Relaxed structures from a DFT study of P on Zn's site in Zn2SnO4 (P4122)

They can include metastable forms and reference structures, such as a clean host or a free molecule. Learned potentials proposed many of the starting structures, and made any amorphous part.

A periodic cell (O64PSn16Zn31, charge +3), relaxed in r2SCAN:
112
Lattice="6.133 6.133 -8.6148 6.133 -6.133 -8.6148 -6.133 6.133 -8.6148" pbc="T T T"
O 6.041 4.594 -23.628
Zn 4.73 6.12 -23.633
O 4.532 3.2 -21.605
O 4.565 6.08 -21.589
Zn 6.117 4.733 -21.505
O 7.702 3.197 -21.435
Zn 4.577 7.685 -20.43
Sn 7.56 3.072 -19.367
O 2.907 4.533 -19.444
O 6.19 4.567 -19.421
O 2.845 1.557 -19.263
O 6.186 1.558 -19.278
O 9.075 1.57 -19.284
O 2.922 7.71 -19.298
Zn 4.576 4.602 -18.298
O 1.287 2.762 -17.266
O 7.798 2.94 -17.305
O 1.559 6.194 -17.295
O 1.577 9.091 -17.322
O 4.486 0.033 -17.185
O 1.244 0.3 -17.219
O 11.018 0.297 -17.244
Zn 6.132 1.308 -17.23
Sn 3.05 1.44 -17.217
Sn 9.216 1.44 -17.244
O 4.467 2.939 -17.158
O 4.557 6.199 -17.171
Sn 3.065 7.575 -17.226
Zn 1.544 4.678 -16.084
Zn 1.517 10.633 -16.086
O -0.002 1.558 -15.481
O 3.189 1.569 -15.178
O 6.078 1.559 -15.183
O 9.42 1.559 -15.198
O 3.198 7.711 -15.157
Zn 4.746 -0.011 -15.07
Sn -1.427 3.088 -15.069
Sn 4.704 3.072 -15.095
Zn 4.76 6.143 -15.084
Zn -1.385 6.16 -15.067
O -0.058 7.713 -15.134
Sn -1.446 9.196 -15.065
O 3.18 -1.575 -14.998
O 6.063 -1.562 -15.029
O 9.35 -1.551 -14.999
O 3.195 4.548 -14.999
O -0.066 4.564 -15.01
O 6.073 4.567 -15.041
Zn 1.652 1.549 -13.95
Zn 7.688 1.557 -14.015
Zn 1.557 7.688 -13.998
O 4.558 -2.935 -12.999
O 4.55 -0.063 -12.985
O -1.557 3.177 -13.028
O 4.562 3.196 -13.027
Zn 6.147 4.733 -12.958
O -1.572 6.074 -12.968
O 4.589 6.066 -12.963
Sn 3.054 -1.443 -12.92
Zn 6.128 -1.361 -12.947
Sn 9.192 -1.439 -12.918
O 1.543 -0.067 -12.885
O 7.704 -0.059 -12.88
O 7.732 3.2 -12.855
Sn 3.079 4.69 -12.928
Zn 0.003 4.772 -12.902
O 1.582 6.07 -12.863
O 7.688 -2.956 -12.817
O 1.573 3.198 -12.848
Zn 4.479 7.682 -11.898
Zn 4.575 1.554 -11.849
Zn -1.557 7.688 -11.832
O -3.218 4.581 -10.851
O 2.95 4.558 -10.85
Sn 7.554 -3.049 -10.777
O 2.936 -1.585 -10.848
O 6.197 -1.57 -10.838
Zn 1.371 0.009 -10.763
Zn 7.514 0.026 -10.781
Sn 1.436 3.06 -10.765
Sn 7.577 3.062 -10.781
O 0.067 4.57 -10.82
O 6.223 4.592 -10.834
Zn 1.384 6.121 -10.778
O 0.06 1.567 -10.712
O 2.933 1.578 -10.691
O 6.189 1.579 -10.712
O 6.131 -4.579 -10.369
Zn 4.587 -1.455 -9.764
Zn 4.613 4.5 -9.763
Zn -1.555 4.532 -9.702
O 1.573 0.066 -8.676
O 1.581 2.924 -8.703
O 1.646 6.167 -8.662
P 6.13 -4.657 -8.617
O 4.843 -3.367 -8.578
O 4.571 0.062 -8.553
Zn -0.001 1.374 -8.615
Sn 3.065 1.441 -8.621
Zn 6.132 1.399 -8.616
O -1.583 2.923 -8.529
O 4.554 2.958 -8.525
Zn 1.554 -1.53 -7.55
Zn 1.554 4.533 -7.531
O -0.062 1.568 -6.519
O 3.209 1.579 -6.55
Sn -1.437 3.061 -6.466
O 3.223 -1.598 -6.404
Zn 1.554 1.553 -5.417
Sn 3.072 -1.438 -4.319
O 1.566 -0.053 -4.26
Zn 1.4 -0.014 -2.216

A periodic cell (O64PSn16Zn31, charge +1), relaxed in r2SCAN:
112
Lattice="6.133 6.133 -8.6148 6.133 -6.133 -8.6148 -6.133 6.133 -8.6148" pbc="T T T"
O 6.016 4.573 -23.593
Zn 4.606 6.087 -23.553
O 4.523 3.18 -21.597
O 7.697 3.195 -21.455
Zn 6.105 4.733 -21.502
O 4.541 6.06 -21.543
O 2.895 4.544 -19.456
Sn 7.535 3.06 -19.388
O 6.169 4.563 -19.438
O 2.877 1.51 -19.288
O 6.191 1.532 -19.334
O 9.075 1.576 -19.311
O 2.929 7.736 -19.303
Zn 4.545 4.579 -18.306
O 7.795 0.054 -17.288
Sn 3.105 1.512 -17.254
Sn 9.201 1.503 -17.258
O 7.666 2.92 -17.326
O 1.814 3.088 -17.345
O 1.553 6.239 -17.289
O 1.577 9.092 -17.324
O 4.506 0.058 -17.187
Zn 6.147 1.35 -17.234
O 4.635 2.922 -17.157
O 4.559 6.202 -17.185
Sn 3.068 7.582 -17.241
O 10.968 0.132 -17.132
O 1.34 0.13 -17.046
P 0.053 1.133 -17.015
Zn 1.605 4.637 -16.162
Zn 1.511 10.587 -16.047
O -0.046 1.443 -15.314
O 9.39 1.539 -15.182
O 3.211 1.59 -15.187
O 3.2 7.731 -15.172
Zn 4.733 0.013 -15.075
O 6.089 1.545 -15.143
Sn -1.448 3.106 -15.135
Sn 4.745 3.073 -15.094
Zn -1.363 6.135 -15.09
Zn 4.766 6.137 -15.096
O -0.059 7.707 -15.127
O 3.181 -1.565 -15.002
O 9.321 -1.577 -14.971
O 6.056 -1.541 -15.04
O -0.031 4.533 -15.046
O 3.236 4.548 -15.002
O 6.099 4.572 -15.046
Sn -1.455 9.181 -15.047
Zn 1.639 1.539 -13.98
Zn 7.695 1.538 -13.999
Zn 1.565 7.677 -14
O -1.545 3.164 -13.066
O 4.53 -2.899 -13.035
O 4.54 -0.052 -12.985
O 4.575 3.194 -13.023
Zn 6.154 4.748 -12.97
O -1.544 6.052 -12.992
O 4.574 6.051 -13.015
Sn 9.167 -1.459 -12.877
Sn 3.044 -1.429 -12.929
Zn 6.118 -1.369 -12.924
O 1.533 -0.062 -12.888
O 7.688 -0.057 -12.86
O 1.587 3.186 -12.856
O 7.738 3.19 -12.853
Sn -3.043 4.679 -12.949
Zn 0.019 4.745 -12.938
Sn 3.086 4.687 -12.941
O 1.583 6.054 -12.88
O 7.69 -2.911 -12.833
Zn 4.547 7.696 -11.938
Zn -1.56 1.56 -11.826
Zn 4.579 1.554 -11.848
Zn -1.57 7.658 -11.844
O 2.884 -1.567 -10.869
O -3.213 4.588 -10.869
O 2.955 4.554 -10.86
O 6.156 -1.543 -10.816
Zn 1.361 -0.004 -10.766
Zn 7.492 0.007 -10.761
Sn 1.438 3.066 -10.773
Sn 7.578 3.079 -10.784
O 0.073 4.569 -10.832
O 6.229 4.602 -10.835
Zn 1.406 6.13 -10.787
Sn 7.486 -3.073 -10.737
O 0.063 1.572 -10.718
O 2.931 1.589 -10.687
O 6.19 1.598 -10.715
Zn 4.612 4.502 -9.753
Zn 4.528 -1.49 -9.718
Zn -1.558 4.574 -9.711
O 1.567 0.073 -8.681
O 1.578 2.942 -8.704
O 4.57 0.102 -8.558
Zn -0.003 1.377 -8.617
Zn 6.131 1.417 -8.618
Sn 3.059 1.45 -8.615
O 4.353 -3.052 -8.52
O -1.583 2.943 -8.546
O 4.545 2.965 -8.514
Zn 1.573 -1.543 -7.567
Zn 1.547 4.57 -7.53
O -0.069 1.585 -6.529
O 3.192 1.587 -6.545
Sn -1.438 3.085 -6.478
O 3.209 -1.566 -6.388
Zn 1.535 1.581 -5.379
O 1.596 -0.095 -4.358
O 0.098 1.535 -2.41
Zn 1.377 0.051 -2.342

A periodic cell (O64PSn16Zn31, charge +3), relaxed in r2SCAN:
112
Lattice="6.133 6.133 -8.6148 6.133 -6.133 -8.6148 -6.133 6.133 -8.6148" pbc="T T T"
Zn 4.687 6.063 -23.709
O 6.067 4.585 -23.617
O 4.547 3.202 -21.618
O 4.584 6.062 -21.612
O 7.691 3.305 -21.474
Zn 6.063 4.685 -21.522
Zn 4.557 7.673 -20.461
O 2.932 4.557 -19.463
O 6.194 4.57 -19.453
Sn 7.576 3.063 -19.392
O 2.922 1.58 -19.289
O 6.201 1.56 -19.325
O 9.076 1.595 -19.302
O 2.926 7.711 -19.302
Zn 4.551 4.586 -18.298
O 1.51 0.072 -17.254
O 7.701 0.062 -17.283
O 1.527 2.908 -17.308
O 7.731 2.938 -17.313
O 1.571 6.191 -17.286
O 1.576 9.057 -17.313
O 10.706 0.062 -17.161
Sn 3.001 1.428 -17.24
Zn 6.114 1.377 -17.24
Sn 9.199 1.443 -17.221
O 4.572 6.188 -17.167
Zn 0.004 7.503 -17.23
Sn 3.068 7.569 -17.232
O 4.514 0.079 -17.115
O 4.468 2.889 -17.06
Zn 1.552 4.587 -16.17
Zn 1.544 10.687 -16.156
O 3.207 7.714 -15.154
Zn 4.86 -0.064 -15.091
O 6.033 1.569 -15.122
O 9.44 1.555 -15.137
Zn -1.39 6.145 -15.079
Zn 4.785 6.16 -15.083
O -0.054 7.696 -15.122
Sn -1.432 9.187 -15.075
O 9.339 -1.586 -14.995
O 3.213 -1.55 -15.008
O 2.792 1.642 -14.972
Sn -1.413 3.094 -15.038
Sn 4.74 3.117 -15.048
O 3.2 4.536 -14.988
O -0.03 4.558 -14.976
O 6.098 4.593 -15.007
O 0.25 1.618 -14.802
P 1.571 1.577 -13.988
Zn 7.704 1.566 -13.974
Zn 1.563 7.702 -14.022
O 1.621 0.247 -13.19
O 4.548 -2.903 -13.017
Sn 3.095 -1.416 -12.961
O 4.553 -0.025 -13.021
O 1.645 2.81 -13.017
O -1.554 3.212 -12.992
O 4.536 3.201 -13.013
O -1.6 6.102 -12.977
O 4.587 6.1 -12.985
Zn 6.142 -1.38 -12.919
Sn 9.189 -1.436 -12.923
O 7.701 -0.053 -12.877
Sn 3.115 4.736 -12.95
Zn 6.156 4.789 -12.908
Zn -0.065 4.858 -12.907
O 1.568 6.031 -12.878
O 7.711 -2.917 -12.839
O 7.712 3.208 -12.841
Zn 4.58 1.559 -11.826
Zn -1.574 7.705 -11.837
O 2.886 -1.498 -10.903
O 0.079 4.516 -10.883
O 2.889 4.466 -10.935
O 6.205 -4.566 -10.774
Sn 7.569 -3.052 -10.78
O 6.179 -1.563 -10.831
Zn 7.507 0.009 -10.769
Sn 1.424 2.998 -10.758
Sn 7.564 3.068 -10.764
O -3.206 4.568 -10.846
O 6.186 4.576 -10.827
Zn 1.386 6.108 -10.755
O 0.072 1.503 -10.743
O 2.905 1.523 -10.688
O 6.187 1.57 -10.712
Zn 1.363 -0.049 -10.611
Zn 4.589 -1.545 -9.689
Zn 4.582 4.549 -9.696
Zn -1.568 4.567 -9.695
Zn 6.088 -4.773 -8.773
O 1.579 2.916 -8.712
O 4.564 0.045 -8.552
O 1.567 0.068 -8.607
Zn -0.003 1.391 -8.585
Sn 3.078 1.436 -8.601
O 4.638 -3.25 -8.478
O -1.565 2.93 -8.54
O 4.554 2.93 -8.533
Zn 1.583 -1.555 -7.51
Zn 1.578 4.547 -7.547
O -0.052 1.577 -6.507
O 3.214 1.579 -6.543
Sn -1.431 3.061 -6.472
O 3.225 -1.587 -6.371
O -0.026 4.536 -6.407
Zn 1.568 1.57 -5.386
Sn 3.058 -1.434 -4.3
O 1.577 -0.05 -4.263
Zn -1.547 1.592 -3.262
Zn 1.395 -0.003 -2.183

A periodic cell (O64PSn16Zn31, charge +1), relaxed in r2SCAN:
112
Lattice="6.133 6.133 -8.6148 6.133 -6.133 -8.6148 -6.133 6.133 -8.6148" pbc="T T T"
Zn 4.673 6.091 -23.674
O 6.056 4.588 -23.619
O 4.54 3.202 -21.617
O 4.525 6.051 -21.557
O 7.705 3.293 -21.497
Zn 6.062 4.719 -21.518
Zn 4.548 7.685 -20.447
O 2.913 4.556 -19.452
O 6.216 4.579 -19.472
O 6.262 1.562 -19.403
Sn 7.603 3.081 -19.419
O 2.931 1.58 -19.31
O 9.107 1.603 -19.323
O 2.903 7.712 -19.288
Zn 4.577 4.601 -18.324
O 7.797 2.968 -17.355
O 1.57 0.094 -17.261
Sn 3.147 1.413 -17.256
Zn 6.177 1.379 -17.295
O 1.578 2.876 -17.287
O 1.556 6.179 -17.264
O 1.558 9.061 -17.301
O 10.741 0.066 -17.155
Sn 9.233 1.447 -17.243
O 4.647 2.958 -17.24
O 4.556 6.195 -17.165
Sn 3.053 7.564 -17.22
Zn 1.564 4.539 -16.154
O 3.59 1.477 -15.298
O 6.273 1.608 -15.21
O 9.402 1.558 -15.159
O 3.198 7.715 -15.151
Zn 4.91 0.024 -15.146
Sn 4.824 3.06 -15.143
Zn -1.387 6.136 -15.074
Zn 4.761 6.145 -15.085
O -0.066 7.696 -15.115
Sn -1.438 9.197 -15.071
O 3.187 -1.552 -15.006
O 6.085 -1.566 -15.025
O 9.323 -1.581 -14.988
Sn -1.459 3.084 -15.017
O -0.052 4.538 -14.982
O 3.221 4.495 -15.019
O 6.106 4.609 -15.02
O -0.083 1.548 -14.594
Zn 7.746 1.559 -13.959
Zn 1.563 7.69 -14.015
P 1.416 1.542 -13.944
O 4.53 -2.891 -13.02
Sn 3.062 -1.365 -12.968
O 4.561 -0.031 -12.978
O 1.453 0.2 -12.981
O -1.621 3.239 -12.957
O 4.571 3.192 -13.041
Sn 3.115 4.672 -12.984
O -1.596 6.101 -12.978
O 4.567 6.077 -12.998
Zn 6.114 -1.374 -12.908
Sn 9.162 -1.449 -12.909
O 7.678 -0.061 -12.851
O 1.466 2.84 -12.896
Zn -0.058 4.823 -12.91
Zn 6.134 4.768 -12.917
O 1.584 6.001 -12.913
O 7.688 -2.928 -12.829
O 7.697 3.213 -12.828
Zn 4.569 1.576 -11.842
Zn -1.553 7.704 -11.831
O 2.905 -1.492 -10.903
O 0.087 4.542 -10.89
O 2.911 4.464 -10.947
O 6.199 -4.567 -10.755
Sn 7.572 -3.064 -10.754
O 6.184 -1.576 -10.808
Zn 7.495 0.001 -10.755
Sn 1.399 3.013 -10.758
Sn 7.548 3.072 -10.759
O -3.231 4.566 -10.835
O 6.181 4.581 -10.819
Zn 1.424 6.112 -10.798
Zn 1.35 -0.016 -10.654
O 0.021 1.529 -10.673
O 2.903 1.544 -10.676
O 6.175 1.568 -10.699
Zn 4.581 -1.547 -9.692
Zn -1.548 4.54 -9.742
Zn 4.571 4.563 -9.705
Zn 6.144 -4.77 -8.719
O 1.574 2.936 -8.7
O -1.477 6.166 -8.698
O 1.631 6.181 -8.727
O 1.558 0.075 -8.622
Zn -0.023 1.394 -8.573
Sn 3.066 1.441 -8.6
Zn 6.129 1.364 -8.609
O 4.659 -3.242 -8.476
O 4.554 0.048 -8.544
O -1.591 2.93 -8.536
O 4.546 2.936 -8.529
Zn 1.561 4.591 -7.551
Zn 1.578 -1.556 -7.53
Zn -4.592 4.593 -7.549
O -0.075 1.591 -6.502
O 3.202 1.584 -6.539
Sn -1.455 3.086 -6.473
O 3.204 -1.575 -6.361
Zn 1.547 1.572 -5.386
Sn 3.033 -1.409 -4.284
O 1.549 -0.038 -4.251
Zn -1.534 1.576 -3.285
Zn 1.398 0.002 -2.151

A periodic cell (O160PSn40Zn79, charge +3), relaxed in r2SCAN:
280
Lattice="6.133 12.266 -8.6148 6.133 12.266 8.6148 12.266 -6.133 -8.6148" pbc="T T T"
Zn 16.936 6.049 -15.082
O 15.578 7.678 -15.122
O 18.636 7.75 -14.796
O 16.8 3.177 -13.011
O 16.841 6.045 -12.995
O 16.831 9.341 -12.987
Sn 15.308 4.673 -12.921
O 13.837 6.069 -12.874
Zn 18.315 10.99 -12.909
O 13.839 9.331 -12.834
Zn 16.815 7.658 -11.842
O 15.191 4.54 -10.857
O 18.474 10.626 -10.906
Zn 13.631 -0.007 -10.768
Sn 13.686 3.052 -10.764
O 12.32 4.557 -10.825
Zn 13.631 6.122 -10.767
Sn 19.819 9.124 -10.757
Sn 13.685 9.194 -10.76
O 12.312 10.703 -10.796
O 15.186 10.682 -10.848
Zn 19.762 12.241 -10.768
O 12.314 1.553 -10.705
O 15.184 1.561 -10.68
O 18.466 7.634 -10.747
O 12.321 7.692 -10.712
O 15.189 7.704 -10.691
O 18.449 13.798 -10.738
O 21.311 13.803 -10.705
Zn 10.701 4.571 -9.695
Zn 16.82 4.568 -9.693
Zn 10.69 10.701 -9.676
Zn 16.834 10.695 -9.701
Zn 12.215 -4.78 -8.777
O 13.826 0.046 -8.661
O 13.837 2.912 -8.693
O 13.835 6.178 -8.675
O 13.848 9.047 -8.697
O 7.707 9.057 -8.692
O 19.954 12.291 -8.706
O 19.964 15.166 -8.711
Zn 12.258 1.375 -8.608
Sn 15.326 1.424 -8.614
O 10.696 6.187 -8.558
O 16.84 6.183 -8.571
Zn 12.271 7.491 -8.614
Zn 18.387 7.51 -8.569
Sn 9.198 7.559 -8.616
Sn 15.333 7.552 -8.62
O 7.635 12.331 -8.635
O 13.795 12.329 -8.645
O 16.819 12.314 -8.583
Zn 18.384 13.635 -8.626
Zn 12.239 13.651 -8.617
Sn 15.312 13.692 -8.61
Sn 21.452 13.676 -8.629
O 10.69 0.042 -8.543
O 10.687 2.919 -8.527
O 16.834 9.049 -8.545
O 10.683 9.062 -8.522
O 10.629 12.346 -8.476
O 16.8 15.185 -8.539
Zn 13.807 -1.563 -7.555
Zn 19.935 16.813 -7.551
Zn 7.687 4.566 -7.546
Zn 13.812 4.565 -7.543
Zn 7.668 10.68 -7.539
Zn 13.848 10.686 -7.547
Zn 19.95 10.701 -7.535
O 15.473 7.707 -6.552
O 21.588 13.815 -6.559
Zn 10.85 0.009 -6.463
O 12.193 1.545 -6.499
O 9.322 1.573 -6.546
O 15.481 1.558 -6.541
Sn 10.821 3.059 -6.454
Zn 10.881 6.108 -6.466
Zn 17.005 6.128 -6.456
O 6.068 7.691 -6.518
O 9.327 7.715 -6.54
O 12.207 7.671 -6.511
O 18.33 7.697 -6.502
Sn 4.677 9.166 -6.471
Sn 10.84 9.164 -6.46
Sn 16.962 9.2 -6.463
Zn 10.986 12.184 -6.473
Zn 17.014 12.258 -6.467
O 12.132 13.825 -6.489
O 15.453 13.839 -6.545
O 18.329 13.821 -6.531
Sn 16.961 15.327 -6.469
Zn 17.026 18.4 -6.468
Sn 10.839 -3.045 -6.417
O 9.336 -1.594 -6.368
O 12.223 -1.585 -6.359
O 12.203 4.55 -6.401
O 15.461 4.544 -6.38
O 9.327 4.553 -6.372
O 12.235 10.647 -6.397
O 6.05 10.699 -6.39
O 9.345 10.701 -6.389
O 15.473 10.687 -6.379
O 18.336 10.698 -6.414
O 8.919 13.908 -6.362
Sn 10.878 15.393 -6.437
O 15.476 16.824 -6.382
O 18.334 16.826 -6.414
O 21.584 16.791 -6.38
O 12.235 16.866 -6.409
Zn 7.677 1.565 -5.378
Zn 13.825 1.556 -5.402
Zn 7.686 7.68 -5.4
Zn 13.831 7.675 -5.389
P 7.699 13.831 -5.382
Zn 13.829 13.819 -5.372
Zn 19.941 13.808 -5.39
Zn 19.951 19.952 -5.37
O 7.753 12.502 -4.583
O 10.643 -0.031 -4.358
O 4.553 3.206 -4.388
O 10.673 3.211 -4.384
O 16.819 3.203 -4.393
O 4.561 6.066 -4.364
O 10.691 6.073 -4.36
O 16.822 6.06 -4.364
O 10.679 9.338 -4.389
O 16.819 9.342 -4.394
O 10.687 12.222 -4.403
O 16.825 12.206 -4.364
O 7.777 15.053 -4.405
O 10.664 15.457 -4.398
O 16.816 15.466 -4.399
O 16.841 18.34 -4.369
O 10.731 18.361 -4.369
Zn 6.113 -1.373 -4.291
Sn 9.163 -1.428 -4.297
O 13.826 -0.136 -4.279
Sn 9.186 4.703 -4.304
Sn 15.323 4.688 -4.308
Zn 6.126 4.759 -4.306
Zn 12.258 4.758 -4.306
O 7.684 9.443 -4.259
Zn 6.056 10.798 -4.301
Sn 9.225 10.839 -4.346
Zn 12.28 10.849 -4.298
Sn 15.331 10.829 -4.305
Zn 18.391 10.895 -4.316
O 13.816 12.194 -4.258
Sn 9.259 17.005 -4.331
Sn 15.343 16.966 -4.31
Zn 18.393 17.015 -4.31
Zn 12.312 17.06 -4.301
O 13.856 18.356 -4.252
O 7.672 -0.053 -4.239
O 7.689 3.213 -4.213
O 13.843 3.18 -4.228
O 7.691 6.092 -4.241
O 13.831 6.066 -4.241
O 13.853 9.322 -4.212
O 19.974 9.336 -4.236
O 19.959 12.199 -4.247
O 13.829 15.477 -4.236
O 19.961 15.454 -4.223
Zn 16.817 7.687 -3.273
Zn 4.572 1.562 -3.243
Zn 10.671 1.591 -3.213
Zn 4.556 7.662 -3.22
Zn 10.735 7.675 -3.228
Zn 10.709 13.804 -3.21
Zn 16.84 13.825 -3.237
Zn 10.718 19.985 -3.221
Zn 16.841 19.954 -3.235
O 6.193 10.718 -2.251
O 9.008 10.786 -2.301
O 9.025 16.707 -2.328
Sn 13.686 3.044 -2.164
O 2.921 4.539 -2.232
O 15.187 4.535 -2.232
O 6.169 4.566 -2.186
O 9.04 4.56 -2.23
O 12.323 4.553 -2.205
Zn 7.5 6.129 -2.15
O 18.458 7.688 -2.165
Sn 7.569 9.203 -2.171
Sn 19.825 9.198 -2.181
O 12.323 10.684 -2.213
O 15.201 10.679 -2.226
O 18.449 10.688 -2.202
Zn 13.642 12.261 -2.153
Sn 13.697 15.327 -2.161
O 12.315 16.828 -2.226
O 15.186 16.817 -2.243
Sn 13.698 21.463 -2.151
Zn 7.491 0.001 -2.138
O 2.913 1.569 -2.063
O 6.156 1.573 -2.065
O 9.026 1.575 -2.061
Sn 7.545 3.069 -2.144
Zn 13.648 6.115 -2.145
O 6.194 7.716 -2.118
O 12.344 7.691 -2.085
O 9.072 7.758 -2.092
Sn 13.716 9.19 -2.142
O 9.033 13.786 -2.073
O 12.317 13.827 -2.105
O 15.186 13.835 -2.077
Zn 13.654 18.399 -2.15
O 12.327 19.962 -2.096
O 15.196 19.983 -2.067
O 15.223 7.708 -2.042
Zn 7.487 12.216 -1.989
Zn 4.552 4.586 -1.082
Zn 10.698 4.577 -1.084
Zn 16.833 4.551 -1.083
Zn 10.711 10.717 -1.084
Zn 16.846 10.712 -1.073
Zn 10.72 16.82 -1.08
O 1.519 2.897 -0.081
O 7.671 2.922 -0.067
O 7.702 6.218 -0.069
O 7.723 9.094 -0.109
O 13.887 9.062 -0.063
O 13.831 12.321 -0.061
O 7.701 15.177 -0.091
O 13.832 15.189 -0.093
O 13.828 18.455 -0.056
Sn 2.992 1.419 -0.012
O 10.697 6.201 0.041
O 13.852 6.186 -0.035
Zn 6.133 7.527 -0.008
Zn 12.273 7.498 0
Sn 9.208 7.587 -0.013
Sn 15.338 7.56 0.018
O 7.695 12.327 0.013
O 10.697 12.321 0.046
Zn 12.27 13.639 0.002
Sn 9.205 13.695 0.024
Sn 15.328 13.701 -0.006
O 10.687 18.439 0.029
Zn 12.261 19.763 -0.008
O 4.568 6.184 0.063
O 16.855 6.186 0.098
O 4.555 9.052 0.076
O 10.697 9.077 0.071
O 10.675 15.191 0.076
O 10.674 21.312 0.078
O 4.439 2.896 0.175
O 16.916 9.004 0.15
Zn 7.732 4.596 1.055
Zn 7.69 10.69 1.124
Zn 13.812 10.722 1.079
Zn 4.795 6.173 2.144
O 6.093 7.724 2.088
O 9.35 7.719 2.056
O 12.228 7.704 2.087
Sn 4.695 9.205 2.15
O 9.343 13.843 2.079
O 12.202 13.831 2.094
Zn 10.878 18.381 2.142
O 3.193 4.527 2.244
Sn 10.845 9.201 2.151
O 6.063 10.703 2.213
O 9.349 10.685 2.241
O 12.212 10.704 2.216
Zn 10.891 12.264 2.162
Sn 10.832 15.333 2.157
O 9.334 16.816 2.229
O 12.204 16.833 2.204
Zn 7.71 7.7 3.225
Zn 7.691 13.816 3.225
O 10.696 9.338 4.225
Sn 9.202 10.825 4.309
Zn 6.128 10.885 4.306
O 7.7 12.197 4.349
O 10.692 12.209 4.26
Sn 9.194 16.961 4.299
O 7.712 9.34 4.397
O 6.188 10.699 6.417
O 9.052 10.704 6.391
Zn 7.51 12.25 6.418

A periodic cell (O64PSn16Zn31, charge +3), relaxed in HSE06:
112
Lattice="6.133 6.133 -8.6148 6.133 -6.133 -8.6148 -6.133 6.133 -8.6148" pbc="T T T"
Zn 4.672 6.054 -23.706
O 6.047 4.572 -23.62
O 4.538 3.198 -21.625
O 4.572 6.048 -21.605
O 7.694 3.306 -21.465
Zn 6.055 4.672 -21.52
Zn 4.563 7.669 -20.459
O 2.932 4.547 -19.474
Sn 7.585 3.068 -19.39
O 6.209 4.566 -19.446
O 2.922 1.585 -19.277
O 6.213 1.575 -19.329
O 9.077 1.609 -19.292
O 2.929 7.719 -19.29
Zn 4.549 4.596 -18.302
O 1.518 0.084 -17.259
O 7.709 0.08 -17.283
O 1.538 2.908 -17.322
O 7.741 2.945 -17.318
O 1.577 6.2 -17.281
O 1.586 9.063 -17.32
O 10.699 0.073 -17.165
Sn 2.999 1.432 -17.239
Zn 6.114 1.386 -17.242
Sn 9.201 1.452 -17.222
O 4.565 6.201 -17.171
Zn 0.009 7.512 -17.23
Sn 3.067 7.573 -17.232
O 4.507 0.093 -17.115
O 4.457 2.892 -17.048
Zn 1.55 4.583 -16.169
Zn 1.536 10.697 -16.152
O 3.205 7.721 -15.165
Zn 4.85 -0.064 -15.089
O 6.016 1.576 -15.119
O 9.44 1.562 -15.148
Zn -1.394 6.142 -15.077
Zn 4.781 6.164 -15.088
O -0.069 7.702 -15.119
Sn -1.441 9.185 -15.075
O 3.21 -1.562 -14.993
O 2.791 1.645 -14.979
Sn -1.42 3.093 -15.039
Sn 4.738 3.122 -15.049
O -0.046 4.548 -14.982
O 3.203 4.529 -14.974
O 6.085 4.586 -15.013
O 0.241 1.624 -14.796
P 1.57 1.57 -14
Zn 7.697 1.558 -13.97
Zn 1.559 7.697 -14.029
O 1.626 0.244 -13.198
O 4.537 -2.909 -13.022
Sn 3.093 -1.421 -12.958
O 4.549 -0.046 -13.014
O 1.647 2.79 -13.019
O -1.561 3.209 -13.003
O 4.531 3.202 -13.022
O -1.603 6.09 -12.971
O 4.583 6.086 -12.986
Zn 6.143 -1.394 -12.919
Sn 9.186 -1.442 -12.923
O 7.703 -0.068 -12.879
Sn -3.071 4.692 -12.913
Sn 3.121 4.737 -12.949
Zn 6.162 4.783 -12.909
Zn -0.065 4.85 -12.908
O 1.576 6.017 -12.881
O 7.717 -2.922 -12.832
O 7.721 3.204 -12.833
Zn 4.584 1.55 -11.828
Zn -1.575 7.703 -11.836
O 2.885 -1.499 -10.911
O 0.095 4.508 -10.882
O 2.889 4.459 -10.95
O -3.203 4.56 -10.854
O 6.217 -4.559 -10.781
Sn 7.577 -3.054 -10.782
O 6.197 -1.573 -10.829
Zn 7.515 0.008 -10.768
Sn 1.432 2.998 -10.759
Sn 7.573 3.067 -10.765
O 6.203 4.566 -10.828
Zn 1.387 6.114 -10.755
O 0.085 1.517 -10.738
O 2.909 1.538 -10.674
O 6.202 1.576 -10.717
Zn 1.367 -0.044 -10.601
Zn 4.602 -1.533 -9.692
Zn 4.598 4.549 -9.697
Zn -1.566 4.567 -9.691
Zn 6.089 -4.767 -8.784
O 1.584 2.923 -8.718
O 1.575 0.083 -8.604
O 4.56 0.061 -8.554
Zn -0.004 1.399 -8.58
Sn 3.079 1.444 -8.6
O 4.635 -3.248 -8.473
O -1.573 2.931 -8.53
O 4.548 2.932 -8.526
Zn 1.584 -1.545 -7.507
Zn 1.568 4.559 -7.546
O 3.212 1.583 -6.551
O -0.066 1.587 -6.503
Sn -1.442 3.061 -6.47
O 3.226 -1.597 -6.359
O -0.046 4.531 -6.411
O 3.199 4.537 -6.372
Zn 1.564 1.564 -5.384
O 1.587 -0.065 -4.265
Zn -1.546 1.583 -3.26
Zn 1.402 -0.003 -2.188
